Relaxed structures: R32 Ni3Se2(10-11) on F-43m GaAs(110)

4 cells of Ni3Se2(10-11) on 3 of GaAs(110), with [10-1-2] along [001]; the film is strained by +0.5% and −4.1% in the plane and +1.9% along its normal. The learned potential PET-MAD placed the film on the substrate, for up to three pairs of terminations. DFT then relaxed up to 6 Å on each side of the interface, with the rest of the substrate held and the rest of the film rigid, and the same atoms of each slab alone.

The interface (36 As, 36 Ga, 36 Ni and 24 Se atoms), relaxed in r2SCAN+rVV10:
132
Lattice="0 5.6497 0 -11.9848 0 0 0 0 50.4" pbc="T T F"
As -7.998 1.229 7.597
As -4.003 1.229 7.597
As -0.008 1.229 7.597
Ga -9.995 2.421 8.266
Ga -6 2.421 8.266
Ga -2.005 2.421 8.266
Ga -7.991 0.015 9.75
Ga -3.996 0.015 9.75
Ga -0.001 0.015 9.75
As -9.99 4.246 9.85
As -5.995 4.246 9.85
As -2 4.246 9.85
As -7.991 1.387 11.816
As -3.996 1.387 11.816
As -0.001 1.387 11.816
Ga -9.987 2.811 11.847
Ga -5.992 2.811 11.847
Ga -1.998 2.811 11.847
Ga -7.99 0 13.829
Ga -3.995 0 13.829
Ga 0 0 13.829
As -9.987 4.237 13.829
As -5.992 4.237 13.829
As -1.997 4.237 13.829
As -7.99 1.412 15.827
As -3.995 1.412 15.827
As 0 1.412 15.827
Ga -9.987 2.825 15.827
Ga -5.992 2.825 15.827
Ga -1.997 2.825 15.827
Ga -7.99 0 17.824
Ga -3.995 0 17.824
Ga 0 0 17.824
As -9.987 4.237 17.824
As -5.992 4.237 17.824
As -1.997 4.237 17.824
As -7.99 1.412 19.822
As -3.995 1.412 19.822
As 0 1.412 19.822
Ga -9.987 2.825 19.822
Ga -5.992 2.825 19.822
Ga -1.997 2.825 19.822
Ga -7.99 0 21.819
Ga -3.995 0 21.819
Ga 0 0 21.819
As -9.987 4.237 21.819
As -5.992 4.237 21.819
As -1.997 4.237 21.819
As -7.99 1.412 23.816
As -3.995 1.412 23.816
As 0 1.412 23.816
Ga -9.987 2.825 23.816
Ga -5.992 2.825 23.816
Ga -1.997 2.825 23.816
Ga -3.981 0.015 25.821
Ga -0.007 0.002 25.81
As -10 4.247 25.788
As -5.978 4.249 25.819
As -1.979 4.233 25.837
Ga -7.974 5.636 25.792
As -7.996 1.472 27.73
As -3.966 1.56 27.746
Ga -10.032 2.773 27.722
As -11.969 1.289 27.892
Ga -1.875 2.828 27.855
Ga -6.018 2.889 27.862
Ga -3.884 0.017 29.558
Ga -8.21 5.601 29.572
As -6.034 4.571 29.696
As -9.894 3.943 29.8
Ga -11.903 5.376 29.863
As -2.274 3.948 30.003
Ni -1.191 5.072 31.78
Se -8.894 0.776 31.861
Se -3.084 0.825 31.881
Ni -9.567 2.973 31.968
Ni -3.267 3.118 32.011
Se -5.664 3.362 32.008
Ni -6.716 5.41 31.959
Se -11.813 3.261 32.214
Ni -7.36 2.085 33.004
Ni -10.451 5.017 33.003
Ni -1.394 1.889 33.13
Ni -4.431 5.013 33.107
Ni -9.599 1.45 34.135
Se -8.856 3.629 34.15
Ni -6.607 4.183 34.148
Se -5.918 0.75 34.196
Ni -3.658 1.468 34.158
Ni -0.634 4.178 34.165
Se -11.828 0.703 34.279
Se -2.878 3.644 34.262
Se -8.872 0.621 36.239
Se -2.889 0.625 36.242
Ni -9.594 2.821 36.278
Ni -3.625 2.806 36.321
Se -11.853 3.426 36.273
Se -5.88 3.434 36.252
Ni -6.615 5.632 36.299
Ni -0.621 5.615 36.325
Ni -7.415 2.089 37.359
Ni -1.422 2.089 37.359
Ni -10.411 4.914 37.359
Ni -4.419 4.914 37.359
Ni -9.611 1.384 38.42
Ni -3.618 1.384 38.42
Ni -6.615 4.209 38.42
Ni -0.622 4.209 38.42
Se -11.865 0.762 38.455
Se -5.873 0.762 38.455
Se -8.869 3.587 38.455
Se -2.877 3.587 38.455
Ni -6.591 0.019 40.529
Ni -0.599 0.019 40.529
Se -8.888 0.58 40.506
Se -2.895 0.58 40.506
Ni -9.588 2.844 40.529
Ni -3.595 2.844 40.529
Se -11.884 3.405 40.506
Se -5.892 3.405 40.506
Ni -7.454 2.052 41.647
Ni -1.461 2.052 41.647
Ni -10.45 4.877 41.647
Ni -4.457 4.877 41.647
Ni -9.776 1.403 42.509
Ni -3.783 1.403 42.509
Ni -6.779 4.228 42.509
Ni -0.787 4.228 42.509
Se -11.929 0.677 42.829
Se -5.936 0.677 42.829
Se -8.932 3.502 42.829
Se -2.94 3.502 42.829

The strained slab of R32 Ni3Se2(10-11) alone (36 Ni and 24 Se atoms), relaxed in r2SCAN+rVV10:
60
Lattice="0 5.6497 0 -11.9848 0 0 0 0 24" pbc="T T F"
Se -8.919 0.754 6.551
Se -2.927 0.754 6.551
Se -11.916 3.579 6.551
Se -5.923 3.578 6.551
Ni -6.758 0.029 6.842
Ni -0.765 0.029 6.842
Ni -9.754 2.853 6.842
Ni -3.762 2.853 6.842
Ni -7.436 2.194 7.715
Ni -1.443 2.195 7.715
Ni -10.432 5.019 7.715
Ni -4.439 5.019 7.715
Ni -9.594 1.425 8.821
Ni -3.601 1.425 8.821
Ni -6.598 4.25 8.821
Ni -0.605 4.25 8.821
Se -11.871 0.842 8.855
Se -5.879 0.842 8.855
Se -8.875 3.667 8.855
Se -2.883 3.667 8.855
Ni -6.599 0.027 10.944
Ni -0.606 0.027 10.944
Se -8.856 0.656 10.9
Se -2.864 0.656 10.9
Ni -9.595 2.851 10.944
Ni -3.603 2.851 10.944
Se -11.853 3.481 10.9
Se -5.86 3.481 10.9
Ni -7.402 2.137 12.003
Ni -1.409 2.137 12.003
Ni -10.398 4.962 12.003
Ni -4.405 4.962 12.003
Se -11.852 0.81 13.099
Se -5.859 0.81 13.099
Ni -9.598 1.433 13.064
Ni -3.605 1.433 13.064
Se -8.856 3.635 13.099
Se -2.863 3.635 13.099
Ni -6.601 4.258 13.064
Ni -0.609 4.258 13.064
Ni -6.578 0.067 15.174
Ni -0.586 0.067 15.174
Se -8.875 0.629 15.15
Se -2.882 0.629 15.15
Ni -9.575 2.892 15.174
Ni -3.582 2.892 15.174
Se -11.871 3.454 15.15
Se -5.878 3.454 15.15
Ni -7.44 2.101 16.291
Ni -1.448 2.101 16.291
Ni -10.437 4.926 16.291
Ni -4.444 4.926 16.291
Ni -9.762 1.451 17.153
Ni -3.77 1.451 17.153
Ni -6.766 4.276 17.153
Ni -0.774 4.276 17.153
Se -11.915 0.726 17.473
Se -5.923 0.726 17.473
Se -8.919 3.551 17.473
Se -2.927 3.551 17.473
